Relaxed surfaces of Ti4SiN3 (P63/mmc)

Miller indices refer to the conventional cell with roughly a = 3.0 Å, c = 22.6 Å. A slab's termination, or an adsorbate's site, needn't be the most stable one. Unless it was free, the lattice is the bulk crystal's, which may come from another functional.

A (10-10) slab with H added as an adsorbate (HN36Si12Ti48), relaxed in RPBE with the first 80 atoms held:
97
Lattice="6.0409 0 0 0 22.7233 0 0 0 26.9071" pbc="T T F"
Si 0 17.042 6.249
Si 3.02 17.042 6.249
Ti 1.51 15.001 7.114
Ti 4.531 15.001 7.114
Ti 1.51 19.084 7.114
Ti 4.531 19.084 7.114
N 0 13.765 7.774
N 3.02 13.765 7.774
N 0 20.32 7.774
N 3.02 20.32 7.774
Si 1.51 17.042 8.703
Si 4.531 17.042 8.703
Ti 1.51 12.67 8.817
Ti 4.531 12.67 8.817
Ti 1.51 21.415 8.817
Ti 4.531 21.415 8.817
N 0 0 9.588
N 3.02 0 9.588
N 0 11.362 9.588
N 3.02 11.362 9.588
Ti 0 15.001 9.588
Ti 3.02 15.001 9.588
Ti 0 19.084 9.588
Ti 3.02 19.084 9.588
Ti 1.51 1.256 10.46
Ti 4.531 1.256 10.46
Ti 1.51 10.106 10.46
Ti 4.531 10.106 10.46
N 1.51 13.838 10.46
N 4.531 13.838 10.46
N 1.51 20.247 10.46
N 4.531 20.247 10.46
N 0 2.476 11.332
N 3.02 2.476 11.332
N 0 8.885 11.332
N 3.02 8.885 11.332
Ti 0 12.617 11.332
Ti 3.02 12.617 11.332
Si 0 17.042 11.332
Si 3.02 17.042 11.332
Ti 0 21.467 11.332
Ti 3.02 21.467 11.332
N 1.51 0 12.204
N 4.531 0 12.204
Ti 1.51 3.64 12.204
Ti 4.531 3.64 12.204
Ti 1.51 7.722 12.204
Ti 4.531 7.722 12.204
N 1.51 11.362 12.204
N 4.531 11.362 12.204
Ti 1.51 15.001 12.204
Ti 4.531 15.001 12.204
Ti 1.51 19.084 12.204
Ti 4.531 19.084 12.204
Ti 0 1.256 13.075
Ti 3.02 1.256 13.075
Si 0 5.681 13.075
Si 3.02 5.681 13.075
Ti 0 10.106 13.075
Ti 3.02 10.106 13.075
N 0 13.838 13.075
N 3.02 13.838 13.075
N 0 20.247 13.075
N 3.02 20.247 13.075
N 1.51 2.476 13.947
N 4.531 2.476 13.947
N 1.51 8.885 13.947
N 4.531 8.885 13.947
Ti 1.51 12.617 13.947
Ti 4.531 12.617 13.947
Ti 1.51 21.467 13.947
Ti 4.531 21.467 13.947
N 0 0 14.819
N 3.02 0 14.819
Ti 0 3.64 14.819
Ti 3.02 3.64 14.819
Ti 0 7.722 14.819
Ti 3.02 7.722 14.819
N 0 11.362 14.819
N 3.02 11.362 14.819
Ti 1.511 1.323 15.6
Ti 4.53 1.323 15.6
Ti 1.511 10.038 15.6
Ti 4.53 10.038 15.6
Si 1.531 5.681 15.667
Si 4.51 5.681 15.667
N 0 2.44 16.621
N 3.02 2.423 16.646
N 0 8.922 16.621
N 3.02 8.939 16.646
Ti 1.506 3.695 17.283
Ti 4.534 3.695 17.283
Ti 1.506 7.667 17.283
Ti 4.534 7.667 17.283
Si 3.02 5.681 18.123
Si 0 5.681 18.619
H 0 5.681 20.142

A (10-10) slab with H added as an adsorbate (HN36Si12Ti48), relaxed in RPBE with the first 80 atoms held:
97
Lattice="6.0409 0 0 0 22.7233 0 0 0 26.9071" pbc="T T F"
Si 0 17.042 6.249
Si 3.02 17.042 6.249
Ti 1.51 15.001 7.114
Ti 4.531 15.001 7.114
Ti 1.51 19.084 7.114
Ti 4.531 19.084 7.114
N 0 13.765 7.774
N 3.02 13.765 7.774
N 0 20.32 7.774
N 3.02 20.32 7.774
Si 1.51 17.042 8.703
Si 4.531 17.042 8.703
Ti 1.51 12.67 8.817
Ti 4.531 12.67 8.817
Ti 1.51 21.415 8.817
Ti 4.531 21.415 8.817
N 0 0 9.588
N 3.02 0 9.588
N 0 11.362 9.588
N 3.02 11.362 9.588
Ti 0 15.001 9.588
Ti 3.02 15.001 9.588
Ti 0 19.084 9.588
Ti 3.02 19.084 9.588
Ti 1.51 1.256 10.46
Ti 4.531 1.256 10.46
Ti 1.51 10.106 10.46
Ti 4.531 10.106 10.46
N 1.51 13.838 10.46
N 4.531 13.838 10.46
N 1.51 20.247 10.46
N 4.531 20.247 10.46
N 0 2.476 11.332
N 3.02 2.476 11.332
N 0 8.885 11.332
N 3.02 8.885 11.332
Ti 0 12.617 11.332
Ti 3.02 12.617 11.332
Si 0 17.042 11.332
Si 3.02 17.042 11.332
Ti 0 21.467 11.332
Ti 3.02 21.467 11.332
N 1.51 0 12.204
N 4.531 0 12.204
Ti 1.51 3.64 12.204
Ti 4.531 3.64 12.204
Ti 1.51 7.722 12.204
Ti 4.531 7.722 12.204
N 1.51 11.362 12.204
N 4.531 11.362 12.204
Ti 1.51 15.001 12.204
Ti 4.531 15.001 12.204
Ti 1.51 19.084 12.204
Ti 4.531 19.084 12.204
Ti 0 1.256 13.075
Ti 3.02 1.256 13.075
Si 0 5.681 13.075
Si 3.02 5.681 13.075
Ti 0 10.106 13.075
Ti 3.02 10.106 13.075
N 0 13.838 13.075
N 3.02 13.838 13.075
N 0 20.247 13.075
N 3.02 20.247 13.075
N 1.51 2.476 13.947
N 4.531 2.476 13.947
N 1.51 8.885 13.947
N 4.531 8.885 13.947
Ti 1.51 12.617 13.947
Ti 4.531 12.617 13.947
Ti 1.51 21.467 13.947
Ti 4.531 21.467 13.947
N 0 0 14.819
N 3.02 0 14.819
Ti 0 3.64 14.819
Ti 3.02 3.64 14.819
Ti 0 7.722 14.819
Ti 3.02 7.722 14.819
N 0 11.362 14.819
N 3.02 11.362 14.819
H 1.51 20.419 15.402
Ti 1.51 1.288 15.588
Ti 4.531 1.299 15.587
Ti 1.51 10.052 15.591
Ti 4.531 10.052 15.591
Si 1.51 5.68 15.704
Si 4.531 5.68 15.706
N 0 2.401 16.63
N 3.021 2.401 16.63
N 0 8.956 16.635
N 3.02 8.956 16.635
Ti 1.51 3.637 17.291
Ti 4.531 3.637 17.292
Ti 1.51 7.718 17.294
Ti 4.531 7.719 17.295
Si 0 5.678 18.164
Si 3.021 5.678 18.164

A (10-10) slab with N added as an adsorbate (N37Si12Ti48), relaxed in RPBE with the first 80 atoms held:
97
Lattice="6.0409 0 0 0 22.7233 0 0 0 26.9071" pbc="T T F"
Si 0 17.042 6.249
Si 3.02 17.042 6.249
Ti 1.51 15.001 7.114
Ti 4.531 15.001 7.114
Ti 1.51 19.084 7.114
Ti 4.531 19.084 7.114
N 0 13.765 7.774
N 3.02 13.765 7.774
N 0 20.32 7.774
N 3.02 20.32 7.774
Si 1.51 17.042 8.703
Si 4.531 17.042 8.703
Ti 1.51 12.67 8.817
Ti 4.531 12.67 8.817
Ti 1.51 21.415 8.817
Ti 4.531 21.415 8.817
N 0 0 9.588
N 3.02 0 9.588
N 0 11.362 9.588
N 3.02 11.362 9.588
Ti 0 15.001 9.588
Ti 3.02 15.001 9.588
Ti 0 19.084 9.588
Ti 3.02 19.084 9.588
Ti 1.51 1.256 10.46
Ti 4.531 1.256 10.46
Ti 1.51 10.106 10.46
Ti 4.531 10.106 10.46
N 1.51 13.838 10.46
N 4.531 13.838 10.46
N 1.51 20.247 10.46
N 4.531 20.247 10.46
N 0 2.476 11.332
N 3.02 2.476 11.332
N 0 8.885 11.332
N 3.02 8.885 11.332
Ti 0 12.617 11.332
Ti 3.02 12.617 11.332
Si 0 17.042 11.332
Si 3.02 17.042 11.332
Ti 0 21.467 11.332
Ti 3.02 21.467 11.332
N 1.51 0 12.204
N 4.531 0 12.204
Ti 1.51 3.64 12.204
Ti 4.531 3.64 12.204
Ti 1.51 7.722 12.204
Ti 4.531 7.722 12.204
N 1.51 11.362 12.204
N 4.531 11.362 12.204
Ti 1.51 15.001 12.204
Ti 4.531 15.001 12.204
Ti 1.51 19.084 12.204
Ti 4.531 19.084 12.204
Ti 0 1.256 13.075
Ti 3.02 1.256 13.075
Si 0 5.681 13.075
Si 3.02 5.681 13.075
Ti 0 10.106 13.075
Ti 3.02 10.106 13.075
N 0 13.838 13.075
N 3.02 13.838 13.075
N 0 20.247 13.075
N 3.02 20.247 13.075
N 1.51 2.476 13.947
N 4.531 2.476 13.947
N 1.51 8.885 13.947
N 4.531 8.885 13.947
Ti 1.51 12.617 13.947
Ti 4.531 12.617 13.947
Ti 1.51 21.467 13.947
Ti 4.531 21.467 13.947
N 0 0 14.819
N 3.02 0 14.819
Ti 0 3.64 14.819
Ti 3.02 3.64 14.819
Ti 0 7.722 14.819
Ti 3.02 7.722 14.819
N 0 11.362 14.819
N 3.02 11.362 14.819
Ti 1.518 1.305 15.584
Ti 4.523 1.305 15.584
Ti 1.506 10.058 15.59
Ti 4.535 10.058 15.59
Si 1.5 5.666 15.72
Si 4.541 5.666 15.72
N 0 2.373 16.546
N 3.02 2.375 16.648
N 0 8.968 16.632
N 3.02 8.973 16.635
Ti 1.52 7.741 17.285
Ti 4.521 7.741 17.285
Ti 1.447 3.625 17.351
Ti 4.594 3.625 17.351
Si 3.02 5.752 18.105
Si 0 5.866 18.377
N 0 4.168 18.662

A (10-10) slab with N added as an adsorbate (N37Si12Ti48), relaxed in RPBE with the first 80 atoms held:
97
Lattice="6.0409 0 0 0 22.7233 0 0 0 26.9071" pbc="T T F"
Si 0 17.042 6.249
Si 3.02 17.042 6.249
Ti 1.51 15.001 7.114
Ti 4.531 15.001 7.114
Ti 1.51 19.084 7.114
Ti 4.531 19.084 7.114
N 0 13.765 7.774
N 3.02 13.765 7.774
N 0 20.32 7.774
N 3.02 20.32 7.774
Si 1.51 17.042 8.703
Si 4.531 17.042 8.703
Ti 1.51 12.67 8.817
Ti 4.531 12.67 8.817
Ti 1.51 21.415 8.817
Ti 4.531 21.415 8.817
N 0 0 9.588
N 3.02 0 9.588
N 0 11.362 9.588
N 3.02 11.362 9.588
Ti 0 15.001 9.588
Ti 3.02 15.001 9.588
Ti 0 19.084 9.588
Ti 3.02 19.084 9.588
Ti 1.51 1.256 10.46
Ti 4.531 1.256 10.46
Ti 1.51 10.106 10.46
Ti 4.531 10.106 10.46
N 1.51 13.838 10.46
N 4.531 13.838 10.46
N 1.51 20.247 10.46
N 4.531 20.247 10.46
N 0 2.476 11.332
N 3.02 2.476 11.332
N 0 8.885 11.332
N 3.02 8.885 11.332
Ti 0 12.617 11.332
Ti 3.02 12.617 11.332
Si 0 17.042 11.332
Si 3.02 17.042 11.332
Ti 0 21.467 11.332
Ti 3.02 21.467 11.332
N 1.51 0 12.204
N 4.531 0 12.204
Ti 1.51 3.64 12.204
Ti 4.531 3.64 12.204
Ti 1.51 7.722 12.204
Ti 4.531 7.722 12.204
N 1.51 11.362 12.204
N 4.531 11.362 12.204
Ti 1.51 15.001 12.204
Ti 4.531 15.001 12.204
Ti 1.51 19.084 12.204
Ti 4.531 19.084 12.204
Ti 0 1.256 13.075
Ti 3.02 1.256 13.075
Si 0 5.681 13.075
Si 3.02 5.681 13.075
Ti 0 10.106 13.075
Ti 3.02 10.106 13.075
N 0 13.838 13.075
N 3.02 13.838 13.075
N 0 20.247 13.075
N 3.02 20.247 13.075
N 1.51 2.476 13.947
N 4.531 2.476 13.947
N 1.51 8.885 13.947
N 4.531 8.885 13.947
Ti 1.51 12.617 13.947
Ti 4.531 12.617 13.947
Ti 1.51 21.467 13.947
Ti 4.531 21.467 13.947
N 0 0 14.819
N 3.02 0 14.819
Ti 0 3.64 14.819
Ti 3.02 3.64 14.819
Ti 0 7.722 14.819
Ti 3.02 7.722 14.819
N 0 11.362 14.819
N 3.02 11.362 14.819
N 1.51 17.042 12.453
Ti 1.51 1.306 15.588
Ti 4.531 1.308 15.591
Ti 1.51 10.055 15.588
Ti 4.531 10.054 15.591
Si 1.51 5.681 15.709
Si 4.531 5.681 15.699
N 3.022 2.403 16.635
N 6.04 2.403 16.635
N 3.022 8.959 16.635
N 6.04 8.959 16.635
Ti 1.51 3.637 17.294
Ti 4.531 3.643 17.292
Ti 1.51 7.724 17.294
Ti 4.531 7.719 17.292
Si 0.006 5.681 18.16
Si 3.014 5.681 18.16

A (10-10) slab with O added as an adsorbate (N36OSi12Ti48), relaxed in RPBE with the first 80 atoms held:
97
Lattice="6.0409 0 0 0 22.7233 0 0 0 26.9071" pbc="T T F"
Si 0 17.042 6.249
Si 3.02 17.042 6.249
Ti 1.51 15.001 7.114
Ti 4.531 15.001 7.114
Ti 1.51 19.084 7.114
Ti 4.531 19.084 7.114
N 0 13.765 7.774
N 3.02 13.765 7.774
N 0 20.32 7.774
N 3.02 20.32 7.774
Si 1.51 17.042 8.703
Si 4.531 17.042 8.703
Ti 1.51 12.67 8.817
Ti 4.531 12.67 8.817
Ti 1.51 21.415 8.817
Ti 4.531 21.415 8.817
N 0 0 9.588
N 3.02 0 9.588
N 0 11.362 9.588
N 3.02 11.362 9.588
Ti 0 15.001 9.588
Ti 3.02 15.001 9.588
Ti 0 19.084 9.588
Ti 3.02 19.084 9.588
Ti 1.51 1.256 10.46
Ti 4.531 1.256 10.46
Ti 1.51 10.106 10.46
Ti 4.531 10.106 10.46
N 1.51 13.838 10.46
N 4.531 13.838 10.46
N 1.51 20.247 10.46
N 4.531 20.247 10.46
N 0 2.476 11.332
N 3.02 2.476 11.332
N 0 8.885 11.332
N 3.02 8.885 11.332
Ti 0 12.617 11.332
Ti 3.02 12.617 11.332
Si 0 17.042 11.332
Si 3.02 17.042 11.332
Ti 0 21.467 11.332
Ti 3.02 21.467 11.332
N 1.51 0 12.204
N 4.531 0 12.204
Ti 1.51 3.64 12.204
Ti 4.531 3.64 12.204
Ti 1.51 7.722 12.204
Ti 4.531 7.722 12.204
N 1.51 11.362 12.204
N 4.531 11.362 12.204
Ti 1.51 15.001 12.204
Ti 4.531 15.001 12.204
Ti 1.51 19.084 12.204
Ti 4.531 19.084 12.204
Ti 0 1.256 13.075
Ti 3.02 1.256 13.075
Si 0 5.681 13.075
Si 3.02 5.681 13.075
Ti 0 10.106 13.075
Ti 3.02 10.106 13.075
N 0 13.838 13.075
N 3.02 13.838 13.075
N 0 20.247 13.075
N 3.02 20.247 13.075
N 1.51 2.476 13.947
N 4.531 2.476 13.947
N 1.51 8.885 13.947
N 4.531 8.885 13.947
Ti 1.51 12.617 13.947
Ti 4.531 12.617 13.947
Ti 1.51 21.467 13.947
Ti 4.531 21.467 13.947
N 0 0 14.819
N 3.02 0 14.819
Ti 0 3.64 14.819
Ti 3.02 3.64 14.819
Ti 0 7.722 14.819
Ti 3.02 7.722 14.819
N 0 11.362 14.819
N 3.02 11.362 14.819
Ti 1.512 1.307 15.585
Ti 4.529 1.307 15.585
Ti 1.506 10.055 15.59
Ti 4.535 10.055 15.59
Si 1.501 5.673 15.713
Si 4.539 5.673 15.713
N 0 2.376 16.582
N 3.02 2.401 16.648
N 0 8.963 16.63
N 3.02 8.967 16.629
Ti 1.49 3.63 17.306
Ti 4.551 3.63 17.306
Ti 1.525 7.731 17.298
Ti 4.516 7.731 17.298
Si 3.02 5.755 18.15
Si 0 5.913 18.334
O 0 4.253 18.671
